Relaxed structures: amorphous Hf44Al34Ta22 oxide

A learned potential made each cell by melting and quenching, and DFT then relaxed it at 0 K.

A cell of the glass, with its volume free (Al12Hf15O68Ta8), relaxed in r2SCAN+rVV10:
103
Lattice="10.7965 0 0 0 10.7965 0 0 0 10.7965" pbc="T T T"
Al 4.141 5.234 0.04
O 5.39 10.622 0.049
Hf 0.327 2.505 0.063
Al 5.883 1.576 0.209
O 1.06 4.341 0.316
Hf 4.321 8.715 0.299
O 4.021 6.885 0.404
O 7.554 0.696 0.59
O 8.867 9.351 0.961
O 7.518 5.062 1.055
O 10.676 6.655 1.073
O 6.39 8.352 1.137
Hf 0.036 8.714 1.07
O 2.133 8.839 1.058
O 1.902 1.825 1.312
O 3.742 4.391 1.536
Al 3.624 2.575 1.584
O 9.912 2.205 1.758
O 5.508 1.953 1.869
Hf 8.867 0.361 2.077
O 0.046 10.558 2.068
O 4.418 8.855 2.459
Al 1.372 0.842 2.721
O 2.546 6.496 2.76
Ta 2.567 8.642 2.932
Hf 7.532 5.094 2.981
Hf 0.58 5.948 2.97
Al 3.83 5.328 3.135
O 7.4 10.184 3.141
O 9.541 4.999 3.173
O 0.604 8.08 3.232
Hf 6.281 8.617 3.215
O 2.492 10.449 3.245
O 3.599 2.446 3.386
O 5.549 4.53 3.369
O 7.63 7.155 3.4
O 1.12 4.087 3.472
Hf 5.724 2.424 3.729
Hf 10.083 3.027 3.699
O 7.756 3.122 3.652
O 9.287 0.971 4.066
O 0.951 1.811 4.132
O 4.771 6.704 4.304
Al 2.35 3.1 4.62
O 3.46 4.583 4.774
O 2.715 8.308 4.849
O 5.643 0.964 5.09
O 9.473 8.598 5.108
Al 5.176 5.064 5.227
O 7.028 5.462 5.191
O 0.526 6.099 5.152
O 0.714 10.059 5.344
Ta 9.734 10.527 5.397
Hf 7.971 7.259 5.484
O 6.296 8.475 5.486
O 9.706 3.603 5.648
Hf 0.835 8.033 5.636
O 5.875 3.37 5.782
O 3.176 1.807 5.917
Hf 4.126 7.621 6.076
O 1.368 3.431 6.29
Hf 7.878 4.037 6.411
Al 0.15 4.768 6.392
O 9.119 5.831 6.558
O 8.256 10.47 6.637
Ta 4.986 1.738 6.715
O 10.37 0.928 6.936
O 4.861 5.896 6.89
O 2.312 7.616 7.123
O 4.533 9.344 7.098
Hf 1.588 1.597 7.225
O 7.856 7.817 7.452
O 10.625 8 7.533
Hf 6.586 9.428 7.542
O 8.1 2.424 7.629
O 1.736 10.267 7.744
O 6.058 0.593 7.802
O 4.836 3.204 8.001
Al 9.263 6.887 7.996
O 7.127 4.814 8.112
Ta 8.883 0.889 8.227
O 3.578 1.147 8.199
O 0.15 5.198 8.157
Al 3.461 10.217 8.178
Al 5.146 4.915 8.37
Ta 1.348 8.493 8.749
O 1.64 2.437 9.075
O 8.06 10.107 9.063
Al 3.45 2.842 9.191
O 3.469 4.653 9.322
O 5.987 8.708 9.401
O 3.149 9.095 9.464
O 10.001 1.278 9.641
O 9.034 6.346 9.646
O 1.403 6.892 9.717
O 5.757 5.278 10.026
O 0.152 9.276 9.962
Ta 7.625 4.483 10.062
Ta 0.051 5.542 10.057
O 6.918 2.798 10.177
O 9.555 3.904 10.201
O 4.197 2.281 10.665
Ta 7.142 9.654 10.742

A cell of the glass, with its volume free (Al11Hf15O64Ta7), relaxed in r2SCAN+rVV10:
97
Lattice="10.5295 0 0 0 10.5295 0 0 0 10.5295" pbc="T T T"
O 9.712 4.232 0.124
O 1.081 0.91 0.43
O 2.938 2.829 0.451
Hf 0.872 3.052 0.645
O 6.298 5.698 0.594
O 3.146 9.518 0.642
O 7.516 0.184 0.807
Hf 9.448 0.472 0.978
Ta 8.064 4.614 1.075
Hf 3.181 0.913 1.268
O 6.701 3.326 1.339
O 3.485 6.918 1.307
O 8.571 6.492 1.434
Hf 1.729 6.179 1.501
O 9.958 9.082 1.497
Ta 6.673 7.372 1.649
O 5.494 8.87 1.716
O 9.828 2.264 1.917
Al 3.73 8.522 2.007
O 4.984 1.248 2.132
O 1.206 4.333 2.209
Hf 6.697 0.017 2.54
Al 5.611 2.848 2.627
O 7.719 8.496 2.802
O 2.234 1.822 2.897
O 8.507 4.257 2.998
O 0.859 7.394 2.965
O 8.732 0.321 3.16
O 6.216 6.142 3.173
O 3.101 9.854 3.156
Al 8.697 2.366 3.299
O 4.409 3.988 3.264
Hf 9.737 8.658 3.432
O 6.88 1.983 3.579
O 2.7 5.732 3.647
O 4.243 7.695 3.675
Hf 2.372 3.661 3.832
Al 4.52 5.81 3.922
Al 1.931 0.547 4.135
O 0.501 10.03 4.18
O 5.857 9.867 4.379
Hf 7.761 5.54 4.502
O 9.655 6.788 4.601
Hf 1.204 6.529 4.822
Ta 4.012 9.081 4.934
O 9.013 2.365 5.011
O 6.562 4.196 5.134
O 1.053 1.749 5.232
O 0.965 4.566 5.171
O 7.236 7.405 5.33
O 3.206 0.294 5.427
O 8.995 9.042 5.444
O 3.106 3.165 5.634
Hf 9.862 0.554 5.665
O 4.348 5.897 5.725
O 2.435 8.193 5.673
Hf 7.029 2.392 5.86
Ta 6.939 9.238 5.877
O 7.766 0.405 6.207
Al 3.714 1.708 6.378
O 5.38 1.619 6.547
O 8.461 5.557 6.482
O 5.112 8.777 6.46
O 0.494 7.176 6.729
Ta 9.019 7.263 6.667
Hf 1.219 3.217 6.813
O 0.376 9.927 7.054
Al 1.644 8.634 7.273
O 10.18 1.823 7.352
O 7.825 2.951 7.543
Hf 3.976 5.853 7.579
O 7.602 8.404 7.642
O 2.25 4.821 7.655
O 2.717 1.997 7.829
O 10.363 4.575 7.899
O 2.465 7.181 8.255
O 5.8 6.298 8.478
O 2.264 9.796 8.523
O 9.595 6.949 8.618
Hf 0.636 0.601 8.804
Ta 9.175 3.214 8.784
Ta 0.949 5.963 8.786
O 4.579 4.07 8.909
Al 6.379 7.947 8.865
O 0.804 2.732 9.143
O 4.982 8.821 9.06
Al 3.598 2.602 9.324
Al 6.01 4.901 9.538
Al 3.718 9.794 9.514
O 7.639 4.277 9.591
O 9.863 9.799 9.619
O 9.186 1.674 9.837
O 4.08 0.972 9.855
O 1.669 4.977 10.237
O 7.336 7.988 10.357
Hf 9.412 8.035 10.366
O 0.689 7.137 10.488

A cell of the glass, with its volume free (Al12Hf15O68Ta8), relaxed in r2SCAN+rVV10:
103
Lattice="10.7472 0 0 0 10.7472 0 0 0 10.7472" pbc="T T T"
O 3.562 7.897 0.105
O 6.44 5.452 0.186
Hf 10.054 7.648 0.176
Al 8.668 1.802 0.283
Hf 1.905 4.663 0.44
O 7.244 0.728 0.607
Hf 8.322 4.841 0.874
O 1.337 2.707 0.991
O 8.683 8.692 1.063
O 6.071 2.816 1.175
O 5.907 8.898 1.279
Al 7.409 9.772 1.277
Al 2.984 1.83 1.483
Hf 5.137 4.612 1.523
O 4.617 0.915 1.583
O 9.316 2.778 1.654
O 9.806 6.006 1.653
Ta 4.343 8.2 1.901
O 0.414 8.251 1.925
O 3.363 3.593 2.022
O 2.928 9.425 2.121
O 1.667 5.695 2.254
O 10.318 0.122 2.36
Ta 0.227 2.102 2.442
O 7.082 4.932 2.444
O 4.366 6.329 2.381
O 1.887 0.873 2.611
Ta 6.287 1.453 2.67
Al 0.282 6.663 2.786
Ta 1.208 9.677 2.914
O 7.407 10.583 2.916
O 1.034 3.539 3.432
O 7.376 2.564 3.679
O 4.981 4.304 3.84
Hf 2.806 4.862 3.811
O 4.807 8.548 3.861
O 5.022 1.334 4.024
Al 6.437 5.343 3.996
O 1.906 8.055 4.045
Hf 9.141 0.081 4.118
O 7.208 6.919 4.152
O 10.252 1.806 4.258
O 10.366 6.888 4.377
O 0.079 9.744 4.556
Al 4.652 2.793 4.863
Al 3.5 8.151 5.045
O 3 3.268 5.073
O 9.558 4.161 5.091
O 3.562 6.296 5.19
Al 8.191 3.014 5.318
Hf 6.424 8.431 5.315
O 8.132 9.545 5.32
Hf 0.676 3.165 5.461
O 7.131 4.645 5.451
Hf 8.86 6.13 5.468
O 8.245 1.235 5.559
O 1.432 5.09 5.585
Hf 0.592 8.202 5.914
O 2.537 9.447 5.874
O 1.447 1.339 5.972
O 5.466 2.764 6.385
O 4.705 8.229 6.408
O 7.191 7.099 6.577
O 9.564 7.784 6.628
Al 7.826 0.001 6.69
Hf 2.869 5.572 6.975
O 6.344 9.945 7.019
Ta 2.192 0.124 7.123
Al 6.488 4.112 7.085
O 7.997 3.12 7.191
O 10.692 3.063 7.41
O 9.399 5.61 7.386
O 0.492 9.711 7.363
O 3.741 1.089 7.527
O 4.797 4.805 7.49
O 1.593 7.143 7.496
Al 4.259 2.773 7.746
O 2.634 3.591 7.918
O 8.859 0.213 8.041
Hf 8.261 7.117 8.269
Hf 5.058 9.053 8.265
O 7.127 5.171 8.399
Hf 9.242 4.014 8.482
O 3.738 6.819 8.541
Al 1.214 2.761 8.626
O 3.031 9.421 8.552
O 1.139 0.969 8.7
Ta 10.321 10.356 9.003
O 5.452 2.784 9.099
O 6.278 7.639 9.053
O 9.262 8.621 9.223
Hf 5.375 5.786 9.262
Ta 2.262 7.844 9.426
O 5.408 10.56 9.586
O 0.547 3.968 9.732
O 8.983 6.055 10.006
O 0.785 9.008 10.055
O 8.34 3.302 10.183
Ta 5.219 1.443 10.428
O 1.214 6.475 10.377
O 9.895 0.747 10.452
O 3.375 1.829 10.458
O 3.852 4.948 10.594

A cell of the glass, with its volume free (Al11Hf15O64Ta7), relaxed in r2SCAN+rVV10:
97
Lattice="10.4289 0 0 0 10.4289 0 0 0 10.4289" pbc="T T T"
O 3.989 5.16 0.053
O 9.02 6.623 0.057
O 4.066 0.887 0.178
O 7.944 2.36 0.24
Al 2.666 3.967 0.298
O 6.741 10.117 0.316
Hf 0.585 7.603 0.5
O 9.811 9.331 0.49
Hf 9.854 3.064 0.667
O 4.75 8.587 0.727
O 1.034 4.38 0.851
O 6.655 5.013 1.097
Al 0.43 0.231 1.152
O 1.65 9.231 1.282
O 2.317 6.695 1.425
O 7.237 7.806 1.391
Hf 7.299 1.122 1.659
O 3.508 3.322 1.688
Al 4.19 1.656 1.759
Hf 8.157 6.038 1.916
O 9.426 1.196 1.953
O 5.812 2.552 2.088
O 9.123 4.096 2.324
Hf 5.153 4.603 2.311
O 10.29 6.779 2.272
O 5.481 0.277 2.483
Ta 5.928 8.734 2.464
O 1.454 0.873 2.565
O 5.046 6.674 2.612
Hf 1.422 5.467 2.834
O 7.618 9.819 2.983
O 3.984 8.869 3.228
Hf 2.076 9.458 3.305
O 1.248 3.538 3.382
O 3.63 1.416 3.499
O 10.394 9.22 3.556
O 7.66 1.965 3.732
O 7.035 4.941 3.704
O 3.297 5.373 3.777
O 8.289 6.997 3.754
Al 8.288 3.664 3.865
Hf 9.115 0.295 4.042
Al 9.932 7.506 4.004
Hf 5.547 1.724 4.165
Ta 1.778 2.004 4.204
O 2.063 7.606 4.224
O 5.021 3.615 4.349
Ta 3.998 7.206 4.296
O 6.021 8.016 4.314
O 0.301 5.885 4.54
O 0.109 1.474 4.821
Al 6.967 6.448 4.817
O 2.337 10.368 5.281
O 8.938 3.633 5.49
O 5.154 6.06 5.532
O 2.709 2.871 5.645
Ta 3.858 4.356 5.797
O 9.867 7.988 5.751
O 8.632 0.1 6.002
O 5.955 1.396 6.003
O 3.967 8.322 6.073
O 2.588 5.65 6.33
Hf 0.83 6.546 6.352
O 7.374 6.577 6.569
O 6.383 9.283 6.846
O 1.485 8.328 7.064
Ta 2.81 9.679 7.062
Hf 5.594 7.51 7.22
Ta 7.025 0.493 7.314
Ta 9.408 3.446 7.286
O 9.922 5.362 7.33
Hf 9.927 9.386 7.26
O 4.575 3.929 7.416
O 0.52 2.561 7.57
O 7.841 2.421 7.836
O 3.195 1.02 7.879
O 1.051 0.009 8.021
Hf 8.359 6.186 8.486
O 4.522 6.399 8.502
O 9.532 7.909 8.51
O 8.423 10.18 8.539
O 5.673 0.688 8.665
Al 1.573 1.624 8.684
O 6.822 4.92 8.717
O 4.032 8.975 8.668
O 6.883 7.629 8.909
Al 4.287 1.909 9.048
Al 5.045 4.745 8.977
O 9.127 4.043 9.313
O 2.721 2.896 9.358
Al 7.25 3.3 9.362
O 1.762 7.211 9.408
O 5.479 3.09 9.613
Al 5.014 9.923 9.952
Hf 8.102 8.734 10.062
Hf 3.568 7.189 10.166
O 0.616 1.544 10.319

A cell of the glass, with its volume free (Al12Hf15O68Ta8), relaxed in r2SCAN+rVV10:
103
Lattice="10.814 0 0 0 10.814 0 0 0 10.814" pbc="T T T"
O 2.086 2.626 0.004
O 10.38 4.193 0.104
O 5.594 6.243 0.079
O 3.074 7.246 0.196
Ta 3.843 5.623 0.393
O 7.331 8.2 0.439
Al 8.661 3.73 0.579
Hf 8.198 0.627 0.712
Hf 2.976 9.22 0.771
O 7.181 2.746 1.173
O 8.164 5.405 1.216
Hf 9.374 8.348 1.247
O 4.911 9.131 1.223
O 4.58 2.133 1.344
O 10.707 6.732 1.571
Hf 2.525 1.671 1.726
O 0.507 1.984 1.77
O 2.365 5.299 1.861
O 4.676 4.617 1.951
O 7.995 9.813 2.168
Hf 6.389 8.504 2.331
O 2.226 10.589 2.294
O 2.153 8.191 2.442
O 8.782 1.197 2.514
Ta 5.913 3.135 2.464
O 9.394 3.803 2.586
O 8.3 7.403 2.783
O 10.491 9.411 2.824
Al 10.097 2.258 2.959
Hf 1.22 6.543 3.099
Al 3.381 4.564 3.205
Ta 8.624 5.522 3.156
O 2.666 2.904 3.425
O 6.909 4.596 3.385
Al 1.38 9.456 3.47
O 6.005 1.693 3.585
O 5.682 7.175 3.63
Hf 9.038 10.441 3.91
O 6.037 9.707 3.987
O 10.347 5.759 4.104
O 4.715 3.984 4.421
O 2.597 5.628 4.373
O 10.142 1.35 4.507
O 3.723 0.706 4.782
O 1.034 7.774 4.77
O 3.479 8.596 5.095
O 1.301 10.209 5.123
O 8.129 5.748 5.153
Ta 5.43 8.221 5.244
Hf 5.826 0.592 5.262
O 7.838 0.564 5.427
Hf 3.328 2.615 5.416
O 7.488 3.208 5.449
Hf 6.249 4.911 5.439
O 9.468 9.404 5.538
O 10.17 3.63 5.763
Ta 8.921 2.214 5.947
O 4.869 6.463 5.958
Hf 2.68 6.91 5.98
O 7.077 8.245 6.07
Ta 9.982 5.581 6.157
Al 0.217 8.831 6.194
Ta 2.898 10.379 6.235
O 5.101 2.115 6.426
O 4.921 9.955 6.436
O 1.123 5.551 6.682
O 2.314 1.487 6.754
O 10.003 7.37 6.798
O 3.483 4.007 7.028
O 1.838 8.634 7.028
Hf 8.429 8.806 7.434
O 6.292 4.264 7.518
O 8.974 5.108 7.65
O 8.597 2.293 7.784
Al 4.885 3.234 7.827
O 10.288 9.64 7.948
O 3.045 6.809 7.997
Al 7.911 3.852 8.208
O 2.803 10.454 8.169
Ta 2.087 4.98 8.359
O 7.295 10.1 8.396
O 1.337 3.279 8.517
O 7.199 7.577 8.711
Al 2.676 8.535 8.689
Hf 2.368 1.525 8.965
O 4.501 2.11 9.141
O 4.275 8.882 9.43
Al 0.058 10.077 9.54
O 3.625 4.667 9.615
O 1.114 5.915 9.614
O 0.59 0.936 9.698
Hf 6.177 9.141 9.726
O 7.739 4.269 9.871
O 1.484 9.062 10.009
Hf 7.494 6.279 10.227
O 9.428 7.068 10.325
O 6.336 0.28 10.709
Al 4.862 1.243 10.653
O 3.306 0.386 10.801
O 9.282 2.075 10.779
Al 0.254 2.489 10.784
Al 10.685 5.9 10.796
O 9.568 10.008 10.812

A cell of the glass, with its volume free (Al11Hf15O64Ta7), relaxed in r2SCAN+rVV10:
97
Lattice="10.5733 0 0 0 10.5733 0 0 0 10.5733" pbc="T T T"
O 4.898 3.893 0.048
O 7.738 7.085 0.004
O 8.115 2.841 0.117
O 10.489 7.095 0.084
O 1.459 4.004 0.344
Ta 6.492 10.264 0.422
O 9.633 4.827 0.631
O 2.204 0.398 0.811
Al 0.829 5.628 0.841
O 2.505 6.375 0.788
Hf 8.907 8.507 0.923
O 4.576 10.064 1.003
O 6.416 1.461 1.096
O 10.187 2.06 1.107
O 8.46 0.02 1.233
Hf 0.295 0.21 1.498
O 6.791 8.81 1.593
Ta 8.188 1.9 1.919
Al 3.244 7.162 2.17
O 2.6 8.779 2.379
O 10.324 9.036 2.379
Ta 3.497 0.155 2.529
O 8.075 3.699 2.585
O 0.401 5.64 2.558
O 4.9 6.871 2.608
O 8.383 7.004 2.559
Ta 9.115 5.265 2.812
O 4.318 1.745 2.946
O 1.622 0.439 3.315
O 9.603 1.102 3.265
Hf 6.592 7.744 3.394
O 7.103 1.501 3.672
O 2.62 6.449 3.66
O 4.854 4.071 3.757
O 4.56 9.879 3.805
O 1.214 3.454 3.852
Hf 1.157 8.853 3.863
O 7.357 9.333 4.202
O 6.691 5.809 4.323
Ta 5.589 2.498 4.356
Hf 4.418 5.84 4.507
Hf 0.447 1.904 4.643
O 9.544 4.902 4.557
Hf 1.11 5.354 4.644
O 0.237 7.321 4.55
Hf 8.437 0.093 5.079
O 5.219 7.639 5.1
O 10.389 9.819 5.11
Al 4.391 9.14 5.375
O 2.603 9.103 5.48
O 9.239 1.917 5.713
O 6.822 3.565 5.665
O 2.875 5.159 5.728
O 4.626 1.772 5.756
O 8.272 7.037 5.844
O 1.534 1.107 6.196
Ta 7.09 5.658 6.195
O 0.727 3.464 6.436
Hf 9.992 7.966 6.369
O 0.45 6.111 6.548
O 5.185 5.399 6.618
O 7.024 0.788 6.764
O 8.532 9.431 6.752
O 5.162 9.732 6.809
Al 1.874 10.056 6.775
Hf 7.915 2.551 7.126
O 8.521 4.727 7.244
Al 10.32 4.684 7.162
Al 3.643 4.803 7.231
Al 1.708 2.367 7.413
O 0.712 9.101 7.612
Hf 4.9 1.187 7.696
O 3.358 3.092 7.705
Hf 6.892 9.218 7.807
O 3.045 0.113 7.925
O 6.757 7.178 7.937
O 9.656 7.47 8.396
O 6.28 2.536 8.488
O 9.339 2.467 8.52
O 3.125 5.394 8.809
O 10.538 4.755 8.904
O 1.253 2.304 9.12
O 5.477 10.269 9.216
Al 0.449 8.404 9.276
O 7.028 5.022 9.455
Hf 8.962 5.948 9.48
O 2.288 8.378 9.543
Al 6.286 6.63 9.613
O 3.913 1.583 9.675
O 7.72 9.47 9.689
Al 3.201 6.866 9.802
Hf 3.152 3.437 9.904
Hf 3.357 10.212 9.887
Al 6.495 3.421 10.04
O 4.817 7.393 10.014
Ta 10.246 3.121 10.053
O 10.427 9.654 10.417
